Relaxed structures from a DFT study of interstitial F at the 90° Shockley partial in Si (Fd-3m)

They can include metastable forms and reference structures, such as a clean host or a free molecule. Learned potentials proposed many of the starting structures, and made any amorphous part.

The defect in the dipole's cell (FSi576, charge +1), relaxed in r2SCAN:
577
Lattice="18.8602 -18.9094 0.0129 21.0645 18.9094 -0.0214 0 0 15.3992" pbc="T T T"
Si 19.663 -16.15 0.013
Si 21.847 -15.347 0.017
Si 21.749 -12.99 0.012
Si 17.321 -12.187 0.013
Si 23.932 -12.161 0.011
Si 10.549 -9.861 0.015
Si 17.275 -9.825 0.01
Si 23.903 -9.82 0.008
Si 19.499 -9.046 0.01
Si 19.519 -6.688 0.01
Si 26.126 -6.701 0
Si 8.258 -5.885 0.009
Si 15.07 -5.895 0.004
Si 21.745 -5.903 0.007
Si 28.34 -5.937 0.022
Si 28.376 -3.593 0.03
Si 15.164 -3.529 0.003
Si 21.839 -3.545 0.006
Si 3.683 -2.759 0.019
Si 17.437 -2.756 0.004
Si 24.071 -2.762 -0.003
Si 17.73 -0.406 0.012
Si 1.092 0.395 0.027
Si 20.247 2.748 0.005
Si 7.346 2.789 0.001
Si 13.743 2.895 0.017
Si 22.494 3.545 0.002
Si 15.951 3.607 0.007
Si 29.349 5.841 0.024
Si 16.014 5.943 0.01
Si 22.609 5.903 0.003
Si 18.223 6.713 0.003
Si 24.853 6.678 0.004
Si 24.889 9.045 0.003
Si 11.645 9.062 -0.009
Si 18.246 9.06 0.005
Si 13.849 9.828 0.026
Si 27.124 9.829 0.012
Si 20.454 9.85 -0.002
Si 20.422 12.206 -0.004
Si 27.102 12.204 0.001
Si 16.019 12.946 -0.009
Si 22.631 12.994 -0.005
Si 22.54 15.352 -0.008
Si 18.109 16.13 -0.01
Si 3.356 -0.4 0.08
Si 7.633 0.426 0.071
Si 13.825 12.162 0.06
Si 30.588 -2.846 0.166
Si 13.347 0.613 0.262
Si 31.119 -0.593 0.667
Si 11.135 0.616 1.254
Si 33.329 -0.588 1.67
Si 11.718 -3.425 1.805
Si 10.58 2.867 1.76
Si 16.367 -16.147 1.938
Si 18.56 -15.341 1.943
Si 18.438 -12.986 1.938
Si 25.031 -12.96 1.922
Si 13.953 -12.22 1.937
Si 20.643 -12.198 1.936
Si 13.914 -9.835 1.929
Si 20.601 -9.844 1.933
Si 27.19 -9.82 1.907
Si 22.807 -9.05 1.934
Si 29.407 -9.096 1.927
Si 9.429 -9.042 1.942
Si 16.152 -9.048 1.939
Si 29.4 -6.776 1.934
Si 16.171 -6.675 1.941
Si 22.822 -6.704 1.932
Si 9.435 -6.637 1.929
Si 18.417 -5.902 1.937
Si 25.035 -5.933 1.926
Si 11.687 -5.824 1.869
Si 25.099 -3.59 1.927
Si 4.835 -3.536 1.948
Si 18.513 -3.54 1.94
Si 33.745 -2.883 1.931
Si 20.762 -2.752 1.93
Si 14.055 -2.701 1.908
Si 27.495 -0.511 1.878
Si 21.032 -0.401 1.913
Si 23.301 0.386 1.864
Si 37.726 0.401 1.913
F 31.658 2.639 1.934
Si 23.595 2.736 1.918
Si 4.088 2.759 1.933
Si 16.961 2.757 1.937
Si 19.186 3.548 1.933
Si 25.884 3.491 1.912
Si 6.236 3.608 1.905
Si 33.219 3.56 1.914
Si 12.713 3.73 1.921
Si 19.293 5.903 1.929
Si 25.975 5.868 1.921
Si 32.761 5.884 1.918
Si 12.736 6.038 1.931
Si 14.95 6.741 1.935
Si 21.516 6.699 1.928
Si 8.347 6.767 1.862
Si 28.263 9.034 1.937
Si 14.953 9.069 1.946
Si 21.552 9.058 1.927
Si 23.777 9.846 1.925
Si 17.152 9.851 1.93
Si 17.117 12.194 1.928
Si 23.755 12.21 1.923
Si 19.31 12.988 1.923
Si 25.978 13.007 1.926
Si 19.216 15.339 1.915
Si 21.402 16.141 1.915
Si 21.095 18.5 1.925
Si 31.592 -6.007 2.022
Si 27.31 -2.85 1.957
Si 7.058 -2.708 1.956
Si 14.526 -0.373 2.009
Si 4.486 0.412 2
Si 16.742 0.402 1.961
Si 29.855 2.509 2.033
Si 28.235 6.635 1.96
Si 31.572 -3.681 2.094
Si 6.797 -0.341 2.107
Si 29.665 0.203 2.323
Si 11.233 -0.343 3.461
Si 34.276 0.337 3.68
Si 9.473 3.683 3.695
Si 26.091 -9.075 3.84
Si 12.781 -9.029 3.847
Si 12.793 -6.629 3.824
Si 10.658 -2.65 3.753
Si 24.261 -0.415 3.831
Si 36.584 -0.417 3.784
Si 26.477 0.346 3.79
Si 1.113 0.403 3.847
Si 13.684 2.782 3.827
Si 22.509 3.541 3.847
Si 22.621 5.905 3.848
Si 9.454 6.008 3.764
Si 24.867 6.684 3.845
Si 24.906 9.06 3.845
Si 20.413 12.195 3.849
Si 27.145 12.252 3.846
Si 22.62 12.984 3.846
Si 22.522 15.34 3.841
Si 18.112 16.145 3.838
Si 19.669 -16.147 3.872
Si 21.851 -15.342 3.871
Si 15.094 -12.995 3.867
Si 21.744 -12.992 3.863
Si 17.315 -12.202 3.863
Si 23.935 -12.196 3.858
Si 10.549 -9.867 3.862
Si 23.893 -9.854 3.856
Si 17.274 -9.839 3.86
Si 19.497 -9.057 3.859
Si 19.52 -6.698 3.858
Si 26.088 -6.749 3.852
Si 28.304 -6.051 3.857
Si 15.055 -5.868 3.864
Si 21.743 -5.908 3.857
Si 8.321 -5.805 3.864
Si 28.317 -3.747 3.87
Si 21.835 -3.554 3.854
Si 34.818 -3.605 3.878
Si 15.124 -3.491 3.87
Si 8.311 -3.39 3.854
Si 3.658 -2.769 3.864
Si 24.059 -2.77 3.852
Si 17.416 -2.742 3.867
Si 3.343 -0.408 3.87
Si 17.715 -0.392 3.922
Si 13.428 0.425 3.9
Si 19.985 0.397 3.873
Si 20.26 2.748 3.856
Si 26.915 2.683 3.889
Si 34.119 2.71 3.895
Si 7.301 2.891 3.856
Si 15.899 3.556 3.857
Si 36.315 3.552 3.861
Si 29.348 5.834 3.911
Si 15.991 5.908 3.859
Si 31.613 6.636 3.867
Si 18.205 6.691 3.853
Si 11.645 6.774 3.852
Si 18.235 9.041 3.851
Si 11.64 9.093 3.859
Si 13.856 9.819 3.878
Si 20.443 9.839 3.852
Si 27.146 9.86 3.856
Si 13.841 12.142 3.911
Si 16.018 12.961 3.861
Si 30.452 -2.883 4.031
Si 7.707 0.601 4.123
Si 29.239 3.44 4.051
Si 29.871 -0.645 4.556
Si 9.909 0.606 5.124
Si 27.663 -0.633 5.538
Si 10.449 2.85 5.627
Si 11.709 -3.435 5.738
Si 33.416 -0.427 5.71
Si 37.711 0.393 5.708
Si 8.362 6.747 5.714
Si 21.114 18.507 5.744
Si 16.355 -16.155 5.813
Si 18.55 -15.35 5.803
Si 18.43 -12.993 5.794
Si 25.029 -12.946 5.797
Si 13.954 -12.2 5.786
Si 20.636 -12.205 5.79
Si 20.594 -9.851 5.787
Si 13.921 -9.825 5.771
Si 27.197 -9.831 5.761
Si 22.8 -9.062 5.781
Si 29.402 -9.068 5.796
Si 9.429 -9.048 5.79
Si 16.157 -9.044 5.782
Si 16.181 -6.678 5.779
Si 22.813 -6.717 5.783
Si 29.397 -6.747 5.805
Si 9.434 -6.646 5.785
Si 25.023 -5.951 5.777
Si 31.601 -6.004 5.846
Si 18.424 -5.905 5.782
Si 11.681 -5.832 5.763
Si 4.82 -3.554 5.78
Si 25.074 -3.618 5.781
Si 18.525 -3.547 5.781
Si 27.283 -2.915 5.775
Si 20.772 -2.753 5.782
Si 33.701 -2.792 5.78
Si 7.028 -2.711 5.77
Si 14.015 -2.695 5.818
Si 21.047 -0.404 5.794
Si 4.323 0.406 5.823
Si 16.582 0.409 5.846
Si 23.282 0.399 5.78
Si 23.572 2.749 5.787
Si 4.091 2.77 5.784
Si 16.948 2.751 5.785
Si 19.182 3.542 5.778
Si 25.838 3.527 5.798
Si 32.868 3.522 5.783
Si 6.245 3.629 5.801
Si 12.66 3.585 5.753
Si 12.704 5.93 5.762
Si 19.291 5.9 5.777
Si 25.966 5.893 5.779
Si 32.797 5.89 5.781
Si 14.915 6.699 5.784
Si 21.518 6.69 5.774
Si 28.225 6.668 5.813
Si 14.936 9.038 5.799
Si 21.552 9.05 5.774
Si 28.256 9.052 5.787
Si 17.143 9.821 5.776
Si 23.778 9.833 5.773
Si 17.119 12.163 5.772
Si 23.75 12.198 5.768
Si 19.305 12.989 5.771
Si 25.971 12.992 5.77
Si 19.218 15.346 5.767
Si 21.407 16.144 5.767
Si 31.577 -3.682 5.901
Si 6.531 -0.376 5.883
Si 14.261 -0.334 5.947
Si 30.645 2.667 5.889
Si 31.225 0.362 6.166
Si 9.816 -0.375 7.308
Si 26.759 0.328 7.546
Si 10.408 -2.683 7.596
Si 24.437 -0.414 7.643
Si 34.518 0.371 7.601
Si 9.471 3.675 7.586
Si 9.446 5.997 7.641
Si 19.666 -16.15 7.727
Si 21.85 -15.346 7.723
Si 15.083 -12.993 7.716
Si 21.75 -12.99 7.715
Si 17.304 -12.199 7.717
Si 23.933 -12.161 7.713
Si 10.552 -9.862 7.716
Si 17.268 -9.834 7.713
Si 23.904 -9.82 7.709
Si 12.788 -9.051 7.698
Si 19.493 -9.05 7.711
Si 26.11 -9.04 7.686
Si 12.814 -6.665 7.674
Si 19.519 -6.691 7.712
Si 26.127 -6.701 7.701
Si 8.259 -5.886 7.709
Si 15.069 -5.895 7.705
Si 21.746 -5.903 7.709
Si 28.34 -5.936 7.724
Si 28.38 -3.592 7.734
Si 34.806 -3.629 7.684
Si 8.186 -3.512 7.697
Si 15.164 -3.529 7.704
Si 21.845 -3.544 7.71
Si 3.682 -2.759 7.72
Si 17.436 -2.756 7.705
Si 24.079 -2.756 7.703
Si 17.729 -0.406 7.714
Si 36.729 -0.41 7.662
Si 1.091 0.395 7.731
Si 19.965 0.399 7.697
Si 20.246 2.748 7.709
Si 27.019 2.688 7.664
Si 34.025 2.706 7.712
Si 7.349 2.788 7.7
Si 13.742 2.895 7.715
Si 29.332 3.433 7.744
Si 22.493 3.545 7.712
Si 15.948 3.609 7.706
Si 36.237 3.553 7.703
Si 29.364 5.83 7.72
Si 16.013 5.944 7.709
Si 22.612 5.903 7.704
Si 31.611 6.647 7.701
Si 11.649 6.739 7.683
Si 18.222 6.715 7.703
Si 24.858 6.678 7.707
Si 24.89 9.045 7.703
Si 11.646 9.061 7.691
Si 18.245 9.061 7.705
Si 13.849 9.827 7.726
Si 27.126 9.828 7.715
Si 20.453 9.851 7.698
Si 20.421 12.207 7.696
Si 27.103 12.203 7.701
Si 16.019 12.945 7.688
Si 22.63 12.994 7.695
Si 22.538 15.353 7.693
Si 18.104 16.135 7.688
Si 3.355 -0.401 7.782
Si 7.633 0.425 7.771
Si 13.826 12.159 7.76
Si 30.593 -2.855 7.858
Si 13.346 0.613 7.962
Si 31.132 -0.611 8.359
Si 11.134 0.616 8.954
Si 33.337 -0.603 9.361
Si 11.718 -3.425 9.505
Si 10.581 2.867 9.459
Si 16.334 -16.145 9.64
Si 18.537 -15.343 9.643
Si 18.434 -12.987 9.638
Si 25.033 -12.959 9.622
Si 13.904 -12.252 9.637
Si 20.64 -12.196 9.636
Si 13.897 -9.86 9.629
Si 20.603 -9.84 9.633
Si 27.191 -9.82 9.607
Si 16.137 -9.06 9.638
Si 29.408 -9.097 9.627
Si 9.431 -9.041 9.642
Si 22.811 -9.042 9.634
Si 29.401 -6.778 9.634
Si 16.166 -6.684 9.641
Si 22.834 -6.692 9.632
Si 9.435 -6.637 9.629
Si 18.413 -5.906 9.637
Si 25.049 -5.911 9.626
Si 11.686 -5.824 9.568
Si 25.136 -3.56 9.628
Si 4.835 -3.537 9.648
Si 18.512 -3.543 9.64
Si 33.746 -2.893 9.628
Si 20.763 -2.752 9.631
Si 14.053 -2.701 9.607
Si 21.035 -0.4 9.614
Si 27.605 -0.432 9.586
Si 23.306 0.389 9.565
Si 37.712 0.403 9.614
Si 23.613 2.738 9.617
Si 4.097 2.759 9.633
Si 16.957 2.758 9.636
Si 32.736 3.389 9.628
Si 25.91 3.489 9.613
Si 6.243 3.608 9.604
Si 19.179 3.55 9.632
Si 12.713 3.73 9.621
Si 32.727 5.803 9.619
Si 19.292 5.905 9.628
Si 25.986 5.865 9.62
Si 12.736 6.037 9.631
Si 14.949 6.742 9.635
Si 21.516 6.7 9.627
Si 8.349 6.767 9.562
Si 28.267 9.028 9.637
Si 14.953 9.07 9.647
Si 21.552 9.06 9.626
Si 23.778 9.846 9.625
Si 17.151 9.852 9.629
Si 17.115 12.196 9.628
Si 23.755 12.21 9.623
Si 19.308 12.99 9.622
Si 25.978 13.007 9.626
Si 19.211 15.34 9.614
Si 21.397 16.142 9.615
Si 21.085 18.501 9.625
Si 31.592 -6.009 9.722
Si 27.352 -2.79 9.659
Si 7.059 -2.709 9.655
Si 14.524 -0.373 9.708
Si 4.488 0.411 9.7
Si 16.739 0.403 9.66
Si 30.385 2.644 9.731
Si 28.248 6.628 9.659
Si 31.572 -3.685 9.792
Si 6.798 -0.342 9.807
Si 29.803 0.339 10.02
Si 11.233 -0.343 11.161
Si 34.252 0.338 11.379
Si 9.475 3.683 11.395
Si 26.094 -9.07 11.538
Si 12.779 -9.029 11.544
Si 26.093 -6.743 11.55
Si 12.792 -6.63 11.523
Si 24.069 -2.762 11.547
Si 10.658 -2.65 11.453
Si 24.284 -0.408 11.523
Si 36.568 -0.416 11.484
Si 1.111 0.403 11.544
Si 26.502 0.367 11.474
Si 20.257 2.749 11.55
Si 33.993 2.704 11.525
Si 13.683 2.783 11.527
Si 22.504 3.542 11.535
Si 36.222 3.535 11.533
Si 22.622 5.905 11.545
Si 9.455 6.007 11.464
Si 31.61 6.637 11.55
Si 24.87 6.684 11.54
Si 24.907 9.06 11.544
Si 20.412 12.196 11.547
Si 27.146 12.251 11.545
Si 22.62 12.984 11.545
Si 22.521 15.34 11.539
Si 18.108 16.147 11.538
Si 19.675 -16.146 11.557
Si 21.855 -15.34 11.563
Si 15.076 -13.008 11.554
Si 21.746 -12.991 11.559
Si 17.299 -12.21 11.559
Si 23.936 -12.193 11.556
Si 10.55 -9.868 11.561
Si 23.896 -9.851 11.554
Si 17.268 -9.846 11.557
Si 19.493 -9.059 11.557
Si 19.521 -6.699 11.556
Si 28.308 -6.043 11.554
Si 15.053 -5.868 11.562
Si 21.745 -5.905 11.555
Si 8.322 -5.806 11.563
Si 28.327 -3.736 11.564
Si 21.843 -3.551 11.551
Si 34.815 -3.606 11.581
Si 15.123 -3.492 11.568
Si 8.311 -3.391 11.554
Si 3.657 -2.769 11.563
Si 17.415 -2.742 11.565
Si 3.341 -0.409 11.568
Si 17.713 -0.393 11.62
Si 13.428 0.426 11.6
Si 19.982 0.397 11.569
Si 26.979 2.694 11.575
Si 7.304 2.891 11.556
Si 15.897 3.556 11.557
Si 29.358 5.822 11.615
Si 15.991 5.908 11.559
Si 18.205 6.692 11.552
Si 11.646 6.773 11.552
Si 18.234 9.043 11.551
Si 11.64 9.093 11.559
Si 13.856 9.821 11.579
Si 20.443 9.84 11.551
Si 27.147 9.859 11.552
Si 13.839 12.145 11.613
Si 16.017 12.961 11.563
Si 30.46 -2.87 11.727
Si 29.322 3.424 11.68
Si 7.708 0.601 11.823
Si 29.898 -0.62 12.229
Si 9.91 0.606 12.824
Si 27.682 -0.622 13.219
Si 10.449 2.85 13.328
Si 11.708 -3.435 13.438
Si 33.414 -0.425 13.418
Si 37.708 0.392 13.402
Si 8.362 6.747 13.413
Si 21.112 18.506 13.441
Si 16.359 -16.154 13.454
Si 18.553 -15.349 13.477
Si 18.431 -12.992 13.484
Si 25.03 -12.945 13.495
Si 13.954 -12.199 13.477
Si 20.637 -12.203 13.485
Si 13.921 -9.824 13.467
Si 20.595 -9.849 13.484
Si 27.198 -9.83 13.459
Si 22.802 -9.059 13.478
Si 29.402 -9.067 13.494
Si 9.428 -9.048 13.486
Si 16.157 -9.044 13.479
Si 16.18 -6.678 13.476
Si 22.816 -6.714 13.481
Si 29.398 -6.745 13.501
Si 9.434 -6.646 13.485
Si 31.599 -5.995 13.547
Si 18.424 -5.905 13.479
Si 25.026 -5.947 13.474
Si 11.68 -5.832 13.462
Si 4.82 -3.554 13.479
Si 25.081 -3.612 13.476
Si 18.524 -3.547 13.477
Si 27.291 -2.904 13.467
Si 20.772 -2.753 13.476
Si 33.701 -2.79 13.487
Si 7.028 -2.711 13.47
Si 14.014 -2.695 13.517
Si 21.047 -0.404 13.486
Si 4.324 0.406 13.52
Si 16.582 0.409 13.544
Si 23.282 0.4 13.464
Si 23.567 2.75 13.469
Si 4.091 2.771 13.479
Si 16.948 2.751 13.483
Si 19.181 3.541 13.474
Si 25.83 3.528 13.454
Si 32.865 3.522 13.484
Si 6.246 3.629 13.499
Si 12.66 3.584 13.454
Si 12.705 5.929 13.462
Si 19.291 5.901 13.476
Si 25.963 5.893 13.477
Si 32.797 5.89 13.466
Si 14.915 6.699 13.485
Si 21.518 6.69 13.471
Si 28.222 6.668 13.503
Si 14.936 9.039 13.5
Si 21.552 9.05 13.472
Si 28.255 9.052 13.485
Si 17.142 9.821 13.477
Si 23.778 9.833 13.47
Si 17.119 12.163 13.474
Si 23.75 12.198 13.467
Si 19.305 12.988 13.471
Si 25.971 12.992 13.469
Si 19.218 15.345 13.464
Si 21.407 16.144 13.465
Si 31.573 -3.67 13.603
Si 6.531 -0.376 13.582
Si 14.261 -0.334 13.646
Si 30.64 2.669 13.593
Si 31.222 0.365 13.875
Si 9.816 -0.375 15.008
Si 26.739 0.313 15.226
Si 10.408 -2.683 15.295
Si 24.421 -0.419 15.333
Si 34.532 0.362 15.308
Si 26.944 2.68 15.342
Si 34.159 2.719 15.33
Si 9.469 3.675 15.286
Si 9.445 5.998 15.34
Si 15.104 -12.976 15.402
Si 12.789 -9.051 15.394
Si 26.11 -9.04 15.384
Si 12.814 -6.665 15.373
Si 34.807 -3.626 15.388
Si 8.185 -3.512 15.397
Si 36.74 -0.416 15.362
Si 19.967 0.398 15.393
Si 29.23 3.446 15.375
Si 36.338 3.575 15.37
Si 31.61 6.644 15.382
Si 11.649 6.74 15.382
